Relaxed structures from a DFT study of F on O's site in amorphous Ga-Zn oxide (Ga:Zn = 1:1)

They can include metastable forms and reference structures, such as a clean host or a free molecule. Learned potentials proposed many of the starting structures, and made any amorphous part.

A periodic cell (FGa36O89Zn36, charge +1), relaxed in r2SCAN:
162
Lattice="12.6629 0 0 0 12.6629 0 0 0 12.6629" pbc="T T T"
Zn 4.113 6.522 0.04
Ga 1.305 5.17 0.094
O 12.022 12.025 0.085
O 1.004 6.984 0.237
O 6.527 1.554 0.377
Ga 0.59 10.67 0.368
Zn 7.637 12.477 0.394
Zn 2.345 0.491 0.464
O 9.241 0.888 0.484
O 3.516 2.018 0.533
Ga 3.646 9.955 0.459
O 2.325 11.208 0.55
Ga 12.347 7.868 1.149
Ga 10.864 0.416 1.151
O 11.878 1.962 1.262
O 7.926 3.795 1.254
O 0.431 4.172 1.43
O 8.84 6.356 1.382
Ga 6.965 6.297 1.516
Ga 7.695 9.49 1.534
Ga 9.522 4.577 1.573
O 0.395 9.479 1.744
O 7.071 11.193 1.701
O 4.171 6.494 2.043
O 6.553 8.108 2.018
O 1.41 0.632 2.193
Zn 6.829 2.551 2.184
O 3.77 9.344 2.151
Ga 3.791 2.259 2.339
Ga 0.655 2.377 2.447
O 5.125 3.466 2.422
O 11.609 6.916 2.476
O 9.303 9.194 2.481
O 10.469 12.179 2.698
Ga 4.877 8.037 2.797
O 4.287 0.519 2.882
O 10.561 4.227 2.982
Zn 12.287 5.179 3.033
Zn 9.798 7.316 2.961
Zn 1.899 9.347 2.985
O 2.341 3.061 3.09
Zn 6.047 12.229 3.076
Ga 4.631 5.068 3.153
O 6.457 5.617 3.169
Ga 2.593 12.635 3.438
O 7.287 1.152 3.503
Ga 10.121 10.514 3.466
Zn 9.071 0.397 3.798
O 2.513 10.877 3.996
O 12.585 2.533 4.178
O 8.947 6.384 4.363
O 1.383 8.114 4.384
Zn 10.223 3.22 4.572
Ga 7.593 5.24 4.606
O 4.819 8.276 4.613
O 11.457 9.983 4.608
O 5.956 11.011 4.553
O 3.719 5.278 4.709
O 8.904 11.274 4.662
O 8.138 3.502 4.759
O 0.597 5.268 4.84
Zn 1.609 3.486 4.867
Zn 4.255 10.248 4.851
O 2.254 0.651 5.118
Zn 2.274 6.523 5.088
Zn 12.354 1.031 5.245
O 10.245 1.29 5.203
Ga 6.977 2.114 5.156
Ga 12.47 8.534 5.173
O 5.265 2.606 5.367
O 11.19 7.256 5.494
Ga 7.456 10.559 5.522
O 7.704 8.705 5.708
Zn 9.285 7.601 5.788
Ga 6.112 7.721 5.832
Zn 1.795 11.47 5.789
Zn 3.818 1.431 5.926
O 6.592 5.944 6.016
Ga 11.923 5.657 6.091
Zn 4.443 4.244 6.196
O 10.811 4.201 6.208
O 0.077 12.178 6.326
O 7.616 0.92 6.446
O 2.68 3.148 6.439
Zn 11.356 10.777 6.419
O 3.255 10.438 6.552
Ga 9.443 0.706 6.778
O 2.498 7.041 6.988
O 12.57 9.21 6.972
O 4.605 0.165 7.142
O 7.162 11.013 7.274
O 5.38 8.221 7.449
Zn 3.373 8.677 7.376
O 10.02 11.737 7.398
Ga 9.926 3.821 7.722
F 9.274 6.812 7.71
Ga 6.357 12.646 7.674
O 12.258 6.148 7.833
O 8.16 3.905 7.891
Zn 6.807 5.189 7.858
O 5.077 4.301 7.986
Zn 0.606 0.155 8.094
O 0.348 2.129 8.078
Ga 1.913 3.057 8.081
Ga 3.747 11.369 8.131
O 9.849 1.908 8.183
Ga 12.48 7.932 8.29
Zn 6.582 9.573 8.496
Ga 2.323 6.355 8.654
O 2.361 12.409 8.791
O 6.516 1.267 9.042
Zn 5.153 2.653 8.952
O 1.703 4.652 8.967
Zn 5.287 6.944 8.978
Zn 8.007 2.408 9.126
O 3.17 9.686 9.071
O 5.392 11.277 9.092
Zn 10.361 11.522 9.204
Zn 11.502 2.091 9.303
O 3.163 2.5 9.372
O 10.765 4.209 9.383
Ga 9.383 7.613 9.363
O 11.084 8.411 9.444
O 8.207 8.954 9.496
O 11.975 12.554 9.52
Zn 12.559 5.069 9.585
O 1.069 7.41 9.577
O 6.912 6.096 9.662
O 3.727 6.295 9.814
Ga 2.824 0.864 10.149
O 5.716 8.558 10.107
Zn 3.435 4.405 10.464
Ga 4.147 9.292 10.525
O 8.218 3.493 10.839
Ga 9.685 4.637 10.845
O 9.405 6.461 10.82
Ga 5.635 11.906 10.795
O 5.196 3.442 10.934
O 10.194 10.717 10.861
O 4.449 0.631 11.034
Zn 6.581 4.762 11.033
Ga 11.403 9.371 11.045
Zn 8.326 10.205 11.016
Ga 12.407 0.366 11.229
O 11.476 1.962 11.234
Zn 6.941 7.597 11.19
O 7.37 11.834 11.246
Zn 1.524 8.049 11.327
O 1.512 0.799 11.404
O 0.211 4.456 11.433
O 0.496 9.762 11.406
O 4.728 10.588 11.789
O 3.368 8.382 12.024
Ga 5.01 2.059 12.143
O 3.033 5.012 12.269
O 8.014 8.831 12.439
Zn 8.339 2.447 12.492
Ga 11.916 3.259 12.541
O 6.185 6.189 12.486
O 11.08 8.348 12.542
O 10.337 4.283 12.566
Zn 9.441 7.441 12.552

A periodic cell (FGa36O89Zn36, charge +1), relaxed in HSE06:
162
Lattice="12.6629 0 0 0 12.6629 0 0 0 12.6629" pbc="T T T"
Zn 4.111 6.518 0.047
Ga 1.299 5.169 0.094
O 12.028 12.026 0.083
O 0.994 6.979 0.234
O 6.531 1.554 0.37
Ga 0.585 10.664 0.364
Zn 7.636 12.476 0.385
Zn 2.361 0.483 0.457
O 9.256 0.865 0.456
O 3.535 2.01 0.521
Ga 3.631 9.944 0.454
O 2.317 11.197 0.543
Ga 10.867 0.411 1.149
Ga 12.345 7.865 1.143
O 11.883 1.953 1.265
O 7.953 3.762 1.264
O 0.431 4.163 1.422
O 8.832 6.346 1.382
Ga 6.96 6.321 1.516
Ga 7.7 9.493 1.538
Ga 9.524 4.574 1.575
O 0.394 9.472 1.734
O 7.08 11.193 1.701
O 4.186 6.498 2.045
O 6.552 8.119 2.025
O 3.76 9.329 2.138
O 1.431 0.634 2.185
Zn 6.816 2.552 2.179
Ga 3.788 2.26 2.324
Ga 0.66 2.364 2.447
O 5.117 3.466 2.431
O 11.608 6.908 2.462
O 9.303 9.198 2.485
O 10.465 12.177 2.695
Ga 4.875 8.044 2.796
O 4.292 0.523 2.861
O 10.556 4.228 2.987
Zn 12.285 5.173 3.03
Zn 9.802 7.313 2.953
Zn 1.888 9.348 2.991
O 2.342 3.058 3.074
Zn 6.054 12.231 3.079
Ga 4.633 5.07 3.153
O 6.46 5.61 3.155
Ga 2.608 12.636 3.428
O 7.292 1.161 3.509
Ga 10.12 10.516 3.467
Zn 9.07 0.39 3.807
O 2.524 10.881 3.984
O 12.606 2.517 4.173
O 8.935 6.397 4.356
O 1.365 8.117 4.391
Zn 10.184 3.249 4.587
Ga 7.584 5.255 4.598
O 4.834 8.287 4.608
O 11.451 9.982 4.608
O 5.96 11.026 4.565
O 3.723 5.287 4.704
O 8.901 11.269 4.661
O 8.122 3.519 4.769
O 0.592 5.262 4.845
Zn 1.612 3.472 4.858
Zn 4.26 10.252 4.855
O 2.285 0.648 5.102
Zn 2.26 6.519 5.097
Zn 12.312 1.03 5.242
O 10.234 1.302 5.209
Ga 6.981 2.116 5.157
Ga 12.456 8.534 5.181
O 5.274 2.603 5.369
O 11.185 7.251 5.493
Ga 7.456 10.566 5.53
O 7.698 8.716 5.722
Zn 9.272 7.592 5.795
Ga 6.111 7.732 5.838
Zn 1.811 11.488 5.773
Zn 3.832 1.427 5.928
O 6.602 5.962 6.012
Ga 11.922 5.657 6.09
Zn 4.436 4.233 6.189
O 10.809 4.207 6.219
O 0.09 12.187 6.324
O 7.622 0.927 6.446
O 2.676 3.142 6.44
Zn 11.369 10.788 6.417
O 3.258 10.447 6.554
Ga 9.441 0.712 6.784
O 2.493 7.05 6.993
O 12.546 9.2 6.978
O 4.614 0.165 7.152
O 7.167 11.024 7.281
Zn 3.371 8.685 7.38
O 10.034 11.752 7.4
O 5.376 8.221 7.451
Ga 9.938 3.821 7.735
F 9.273 6.82 7.721
Ga 6.361 12.652 7.676
Zn 6.817 5.178 7.848
O 12.256 6.149 7.828
O 8.179 3.911 7.904
O 5.086 4.303 7.974
Zn 0.611 0.161 8.098
O 0.357 2.13 8.09
Ga 1.916 3.058 8.081
Ga 3.749 11.372 8.13
O 9.857 1.909 8.186
Ga 12.464 7.927 8.293
Zn 6.577 9.572 8.497
Ga 2.305 6.354 8.647
O 2.372 12.42 8.787
O 6.524 1.279 9.028
Zn 5.152 2.662 8.953
O 1.692 4.652 8.951
Zn 5.275 6.943 8.986
Zn 8.019 2.411 9.132
O 3.165 9.695 9.072
O 5.389 11.271 9.093
Zn 10.377 11.545 9.21
Zn 11.509 2.087 9.312
O 3.161 2.507 9.374
O 10.768 4.207 9.393
Ga 9.375 7.605 9.375
O 11.074 8.395 9.454
O 8.188 8.93 9.519
O 11.986 12.565 9.534
Zn 12.56 5.069 9.589
O 1.057 7.408 9.57
O 6.898 6.094 9.656
O 3.708 6.289 9.798
Ga 2.833 0.87 10.144
O 5.697 8.557 10.111
Zn 3.437 4.411 10.467
Ga 4.136 9.297 10.523
O 8.228 3.492 10.847
O 9.395 6.449 10.824
O 10.191 10.702 10.847
Ga 5.625 11.891 10.795
O 5.2 3.445 10.936
Ga 9.693 4.631 10.854
O 4.46 0.632 11.019
Zn 6.59 4.764 11.033
Ga 11.395 9.361 11.047
Zn 8.329 10.197 11.026
Ga 12.423 0.374 11.24
O 11.502 1.967 11.243
Zn 6.936 7.602 11.179
O 7.354 11.816 11.248
Zn 1.514 8.045 11.323
O 1.528 0.788 11.399
O 0.206 4.46 11.439
O 0.481 9.754 11.409
O 4.706 10.589 11.787
O 3.358 8.385 12.014
Ga 5.021 2.054 12.13
O 3.024 5.018 12.269
Zn 8.351 2.438 12.499
O 6.189 6.196 12.49
O 11.077 8.34 12.54
O 8.014 8.824 12.45
Ga 11.923 3.262 12.553
O 10.341 4.279 12.571
Zn 9.438 7.433 12.553

A periodic cell (FGa36O89Zn36, charge -1), relaxed in r2SCAN:
162
Lattice="12.6629 0 0 0 12.6629 0 0 0 12.6629" pbc="T T T"
Ga 1.277 5.227 0.059
Zn 4.174 6.451 0.07
O 12.069 12.08 0.108
O 1.017 7.042 0.175
Ga 0.61 10.689 0.305
O 6.538 1.555 0.44
Ga 3.669 9.925 0.367
Zn 7.652 12.465 0.4
Zn 2.376 0.493 0.5
O 9.276 0.849 0.455
O 2.367 11.205 0.455
O 3.549 2.025 0.573
Ga 12.294 7.909 1.015
Ga 10.873 0.406 1.181
O 11.872 1.975 1.256
O 8.027 3.723 1.337
O 0.425 4.189 1.391
Ga 6.988 6.37 1.49
O 8.858 6.398 1.468
Ga 9.556 4.63 1.631
Ga 7.742 9.547 1.596
O 0.382 9.495 1.673
O 7.108 11.257 1.781
O 6.545 8.161 2.023
O 4.131 6.514 2.083
O 3.772 9.377 2.084
O 1.394 0.591 2.205
Zn 6.847 2.569 2.243
O 11.58 6.906 2.328
Ga 3.783 2.279 2.381
Ga 0.618 2.335 2.469
O 5.133 3.463 2.506
O 9.33 9.208 2.591
Ga 4.861 8.075 2.772
O 10.473 12.231 2.767
O 4.256 0.532 2.913
Zn 1.91 9.35 2.881
Zn 12.303 5.225 2.992
O 2.288 3.022 3.103
O 10.568 4.279 3.08
Zn 9.853 7.318 3.1
Zn 6.031 12.28 3.089
Ga 4.694 5.112 3.163
O 6.507 5.657 3.163
Ga 10.151 10.542 3.535
Ga 2.572 12.613 3.467
O 7.306 1.17 3.57
Zn 9.078 0.409 3.901
O 2.47 10.846 4.003
O 12.539 2.472 4.206
O 1.444 8.078 4.246
O 5.858 11.038 4.531
Ga 7.632 5.309 4.616
O 8.964 6.497 4.561
O 4.699 8.239 4.597
O 11.583 10.071 4.578
Zn 10.214 3.251 4.697
O 3.716 5.234 4.692
O 8.884 11.268 4.715
O 8.142 3.542 4.779
O 0.632 5.249 4.799
Zn 1.562 3.458 4.88
Zn 4.194 10.21 4.871
Zn 2.317 6.53 5.02
O 2.24 0.602 5.15
Ga 12.563 8.562 5.068
Ga 7.016 2.13 5.225
Zn 12.292 1.018 5.346
O 11.287 7.277 5.272
O 10.223 1.252 5.404
O 5.276 2.54 5.416
Ga 7.365 10.517 5.447
O 7.519 8.679 5.543
Ga 6.02 7.647 5.798
Zn 1.752 11.426 5.817
Zn 3.802 1.385 5.956
Ga 11.95 5.726 6.012
O 6.479 5.85 5.982
Zn 9.34 7.785 5.992
Zn 4.396 4.183 6.159
O 10.844 4.272 6.274
O 2.623 3.076 6.447
O 0.062 12.168 6.411
O 7.612 0.868 6.479
Zn 11.441 10.683 6.483
O 3.22 10.411 6.602
O 0.141 9.199 6.849
Ga 9.396 0.495 6.91
O 2.444 7.018 6.95
O 4.565 0.13 7.186
O 7.097 10.987 7.21
O 5.315 8.131 7.434
Zn 3.334 8.633 7.401
O 9.99 11.444 7.53
F 9.115 6.298 7.6
Ga 9.794 4.579 7.73
Zn 6.816 4.877 7.718
Ga 6.328 12.63 7.68
O 8.268 3.627 7.784
O 12.057 6.263 7.792
O 5.015 4.203 7.944
Ga 9.63 9.248 7.994
O 0.258 2.064 8.113
Ga 1.818 3.022 8.081
Zn 0.587 0.103 8.193
Ga 12.473 8.019 8.236
Ga 3.734 11.32 8.188
Zn 6.478 9.561 8.432
O 9.733 1.227 8.647
Ga 2.249 6.296 8.6
O 1.475 4.658 8.781
Zn 5.255 6.779 8.93
O 2.381 12.387 8.87
O 6.491 1.248 9.05
Zn 5.146 2.621 8.985
O 3.296 9.588 9.138
O 5.409 11.252 9.1
Zn 8.106 2.287 9.194
Zn 11.351 2.283 9.245
O 11.158 8.903 9.187
O 8.293 9.168 9.287
O 3.089 2.55 9.408
O 10.652 4.279 9.398
Zn 10.235 12.052 9.429
O 6.843 5.798 9.457
O 0.993 7.359 9.548
Zn 12.456 5.214 9.584
O 3.655 6.186 9.743
O 12.134 12.327 9.657
Zn 7.782 7.408 10.026
O 5.936 8.349 10.041
Ga 2.822 0.893 10.191
Zn 3.463 4.357 10.506
Ga 4.391 9.121 10.521
Ga 5.643 11.912 10.793
O 5.208 3.41 10.942
O 8.203 3.444 10.874
Ga 9.594 4.69 10.935
Ga 11.36 9.549 10.933
O 10.108 10.87 10.908
O 9.125 6.424 11.006
O 4.441 0.616 11.077
Zn 6.594 4.798 11.128
Zn 8.297 10.209 11.055
Ga 12.447 0.442 11.246
O 11.502 2.021 11.183
Zn 1.548 8.111 11.248
O 7.372 11.901 11.235
O 0.169 4.529 11.399
O 0.495 9.795 11.356
O 1.537 0.919 11.47
O 4.848 10.498 11.755
O 3.425 8.325 11.968
Ga 5.042 2.052 12.178
O 3.007 5.002 12.271
O 11.083 8.37 12.36
Zn 8.38 2.439 12.542
Ga 11.923 3.296 12.532
O 8.119 9.016 12.548
O 10.337 4.28 12.612
O 6.099 5.969 12.615
Zn 9.376 7.541 12.561

A periodic cell (FGa36O89Zn36, charge -1), relaxed in HSE06:
162
Lattice="12.6629 0 0 0 12.6629 0 0 0 12.6629" pbc="T T T"
Ga 1.272 5.227 0.059
Zn 4.176 6.443 0.079
O 12.071 12.078 0.108
O 1.008 7.037 0.171
Ga 0.607 10.686 0.307
O 9.285 0.838 0.446
O 6.54 1.559 0.433
Ga 3.658 9.915 0.365
Zn 7.65 12.469 0.399
Zn 2.389 0.483 0.493
O 2.361 11.193 0.455
O 3.562 2.018 0.562
Ga 12.295 7.906 1.015
Ga 10.876 0.406 1.18
O 11.882 1.967 1.26
O 8.043 3.705 1.348
O 0.424 4.186 1.386
Ga 6.984 6.372 1.493
O 8.85 6.386 1.466
Ga 9.557 4.626 1.634
Ga 7.743 9.545 1.594
O 0.384 9.487 1.667
O 7.109 11.251 1.776
O 6.547 8.16 2.022
O 4.14 6.515 2.088
O 3.768 9.36 2.074
O 1.413 0.588 2.198
Zn 6.833 2.574 2.237
O 11.58 6.901 2.321
Ga 3.783 2.277 2.365
Ga 0.626 2.317 2.47
O 5.122 3.467 2.503
O 9.327 9.214 2.588
Ga 4.865 8.075 2.771
O 10.472 12.229 2.763
O 4.263 0.532 2.886
Zn 1.908 9.345 2.888
Zn 12.298 5.217 2.99
O 2.292 3.018 3.086
O 10.562 4.275 3.083
Zn 9.849 7.319 3.082
Zn 6.04 12.277 3.092
Ga 4.69 5.112 3.166
O 6.502 5.652 3.159
Ga 10.147 10.545 3.53
Ga 2.591 12.61 3.454
O 7.31 1.178 3.57
Zn 9.078 0.404 3.905
O 2.485 10.848 3.99
O 12.566 2.454 4.2
O 1.431 8.081 4.256
O 8.956 6.502 4.545
O 5.865 11.054 4.548
Ga 7.619 5.324 4.616
O 4.721 8.252 4.59
O 11.568 10.062 4.575
Zn 10.169 3.286 4.714
O 3.718 5.24 4.692
O 8.879 11.266 4.704
O 8.118 3.558 4.789
O 0.627 5.242 4.806
Zn 1.565 3.445 4.87
Zn 4.203 10.215 4.872
Zn 2.301 6.524 5.032
O 2.272 0.597 5.13
Ga 12.55 8.56 5.074
Ga 7.013 2.129 5.219
Zn 12.254 1.016 5.341
O 11.289 7.268 5.271
O 10.209 1.271 5.401
O 5.276 2.533 5.399
Ga 7.37 10.53 5.461
O 7.519 8.695 5.559
Ga 6.024 7.664 5.804
Zn 1.767 11.441 5.799
Zn 3.813 1.379 5.958
Ga 11.951 5.724 6.015
O 6.489 5.875 5.984
Zn 9.34 7.781 5.975
Zn 4.388 4.163 6.151
O 10.836 4.283 6.284
O 2.617 3.068 6.448
O 0.075 12.174 6.401
O 7.615 0.882 6.479
Zn 11.441 10.693 6.475
O 3.226 10.423 6.602
Ga 9.396 0.517 6.915
O 0.12 9.193 6.852
O 2.442 7.028 6.957
O 4.573 0.138 7.203
O 7.099 11.003 7.219
O 5.314 8.143 7.434
Zn 3.335 8.645 7.402
O 9.999 11.479 7.507
F 9.134 6.307 7.622
Ga 9.802 4.59 7.749
Zn 6.816 4.881 7.717
Ga 6.333 12.641 7.682
O 8.279 3.646 7.798
O 12.067 6.263 7.788
O 5.029 4.183 7.926
Ga 9.628 9.192 8.026
O 0.265 2.068 8.121
Ga 1.819 3.023 8.082
Zn 0.589 0.109 8.189
Ga 12.472 8.014 8.236
Ga 3.735 11.326 8.188
Zn 6.478 9.568 8.436
O 9.737 1.241 8.647
Ga 2.238 6.293 8.593
O 1.468 4.657 8.769
Zn 5.246 6.795 8.937
O 2.387 12.395 8.863
O 6.501 1.253 9.044
Zn 5.142 2.618 8.989
O 3.291 9.597 9.137
O 5.402 11.245 9.105
Zn 8.113 2.294 9.194
O 11.158 8.876 9.204
Zn 11.359 2.274 9.259
O 8.283 9.153 9.3
O 3.083 2.55 9.41
O 10.656 4.284 9.411
Zn 10.252 12.043 9.404
O 6.823 5.803 9.457
O 0.994 7.36 9.541
Zn 12.461 5.212 9.59
O 3.646 6.173 9.722
O 12.136 12.353 9.659
Zn 7.759 7.4 10.05
O 5.917 8.356 10.047
Ga 2.824 0.893 10.185
Zn 3.465 4.358 10.51
Ga 4.38 9.137 10.519
Ga 5.635 11.902 10.793
O 5.207 3.409 10.944
O 8.212 3.445 10.883
Ga 9.6 4.685 10.945
Ga 11.355 9.538 10.941
O 10.113 10.859 10.885
O 9.107 6.408 11.02
O 4.447 0.618 11.062
Zn 6.597 4.794 11.127
Zn 8.302 10.211 11.061
O 11.524 2.025 11.196
Zn 1.541 8.11 11.247
O 7.355 11.887 11.245
Ga 12.455 0.444 11.254
O 0.166 4.532 11.407
O 0.483 9.791 11.364
O 1.547 0.898 11.465
O 4.829 10.503 11.757
O 3.419 8.331 11.959
Ga 5.048 2.046 12.167
O 2.998 5.009 12.269
O 11.082 8.364 12.365
Zn 8.388 2.435 12.55
Ga 11.93 3.299 12.544
O 10.341 4.275 12.619
O 6.102 5.965 12.621
Zn 9.375 7.534 12.562
O 8.125 9.014 12.552

A periodic cell (Ga36O90Zn36), relaxed in r2SCAN:
162
Lattice="12.6629 0 0 0 12.6629 0 0 0 12.6629" pbc="T T T"
Ga 11.993 3.382 0.005
Zn 4.146 6.5 0.035
O 10.301 4.164 0.052
O 11.942 12.044 0.124
O 1.001 7.19 0.186
O 9.304 0.781 0.31
Zn 7.696 12.352 0.287
O 6.566 1.482 0.371
Ga 3.686 9.935 0.432
Ga 0.576 10.73 0.376
O 2.341 11.168 0.521
Zn 2.393 0.434 0.614
O 3.568 1.921 0.692
Ga 12.259 7.96 1.086
Ga 10.811 0.422 1.248
O 0.428 4.328 1.315
O 11.901 1.952 1.37
O 7.996 3.672 1.415
O 8.821 6.344 1.413
Ga 6.95 6.365 1.453
Ga 7.717 9.496 1.588
Ga 9.512 4.595 1.707
O 0.32 9.551 1.746
O 7.073 11.197 1.695
O 6.5 8.134 2.027
O 3.997 6.527 2.057
O 3.765 9.361 2.147
Zn 6.796 2.474 2.209
O 1.296 0.336 2.305
O 5.074 3.433 2.37
O 11.56 6.973 2.417
Ga 3.82 2.14 2.544
O 9.275 9.205 2.616
Ga 0.565 2.022 2.679
Ga 4.836 8.014 2.807
O 10.344 12.278 2.812
O 4.176 0.33 2.943
Zn 12.323 5.258 2.908
Zn 1.88 9.292 2.892
Ga 4.563 5.061 3.039
Zn 9.761 7.319 3.028
O 2.211 2.827 3.101
O 10.633 4.25 3.069
O 6.336 5.68 3.096
Zn 6 12.096 3.06
O 7.155 1.034 3.506
Ga 10.102 10.564 3.518
Ga 2.517 12.438 3.562
Zn 8.975 0.423 4.092
O 2.45 10.694 4.127
O 1.337 8.034 4.246
O 8.832 6.321 4.349
O 12.549 2.384 4.388
Ga 7.436 5.209 4.52
Zn 10.641 3.13 4.612
O 3.553 5.106 4.591
O 4.726 8.164 4.649
O 11.538 10.053 4.553
O 5.923 10.88 4.557
O 0.588 5.299 4.747
O 7.716 3.455 4.768
Zn 1.685 3.666 4.771
O 8.9 11.232 4.773
O 4.805 2.377 4.936
Zn 4.223 10.142 4.927
Ga 6.579 2.053 5.011
Zn 2.315 6.572 5.027
Ga 12.444 8.513 5.057
O 2.109 0.448 5.241
O 9.907 1.527 5.412
O 11.133 7.269 5.394
Ga 7.438 10.465 5.537
Zn 0.287 1.196 5.825
O 7.633 8.611 5.784
Ga 6.041 7.627 5.878
Zn 1.627 11.135 5.908
Zn 3.638 1.308 6.044
Zn 4.332 4.046 6.033
Ga 11.941 5.71 6.005
O 6.409 5.822 5.974
Zn 9.167 7.324 5.952
O 10.879 4.238 6.267
O 2.523 3.046 6.429
Zn 11.329 10.741 6.374
O 7.248 1.075 6.457
O 0.066 12.059 6.568
O 3.263 10.375 6.657
O 0.118 9.155 6.828
Ga 8.907 1.802 6.892
O 2.508 6.977 6.943
O 7.081 11.037 7.25
O 4.476 0.209 7.342
O 5.342 8.138 7.513
Zn 3.366 8.592 7.472
O 5.234 3.685 7.634
Zn 6.816 4.74 7.622
O 9.117 6.303 7.6
O 8.405 3.447 7.725
Ga 9.849 4.65 7.724
O 10.024 10.906 7.682
Ga 6.277 12.639 7.707
O 12.213 6.197 7.778
O 0.267 1.96 7.924
Ga 1.796 2.987 8.097
Ga 12.608 7.959 8.219
Ga 3.671 11.308 8.244
Zn 0.532 12.582 8.349
Zn 6.483 9.557 8.372
O 9.606 1.278 8.598
Ga 2.359 6.236 8.598
Ga 9.794 9.562 8.844
O 1.558 4.605 8.884
O 2.302 12.297 9.006
Zn 5.089 2.453 9.053
O 8.204 8.794 9.136
O 5.334 11.204 9.127
O 6.519 1.097 9.22
Zn 11.385 2.169 9.242
Zn 5.46 6.936 9.164
O 3.195 9.578 9.176
Zn 8.408 6.87 9.324
Zn 10.072 12.156 9.251
O 3.043 2.47 9.423
O 10.699 4.153 9.353
O 6.872 5.648 9.371
O 11.27 8.554 9.354
Zn 8.042 2.242 9.456
O 1.171 7.378 9.52
Zn 12.472 5.196 9.551
O 3.854 6.033 9.596
O 11.894 12.646 9.713
O 5.945 8.566 10.183
Ga 2.766 0.848 10.279
Zn 3.456 4.319 10.509
Ga 4.341 9.292 10.548
O 9.98 10.56 10.472
Ga 5.673 12.003 10.751
O 8.234 3.453 10.938
O 9.325 6.288 10.907
O 5.197 3.375 10.956
Ga 9.77 4.549 10.975
Ga 11.367 9.475 11.041
Zn 7.565 9.66 10.97
O 4.428 0.653 11.074
Zn 6.599 4.787 11.124
Zn 1.568 8.201 11.229
O 7.371 11.61 11.18
O 11.597 2.17 11.259
Ga 12.376 0.524 11.378
O 0.016 4.72 11.404
O 0.464 9.863 11.395
O 1.503 0.836 11.576
O 4.785 10.629 11.805
O 3.439 8.373 11.977
Ga 5.012 2.045 12.241
O 2.94 5.1 12.181
Zn 9.337 7.425 12.443
O 11.001 8.406 12.479
Zn 8.398 2.426 12.617
Ga 1.221 5.382 12.649
O 6.054 5.949 12.588
O 8.102 8.877 12.585
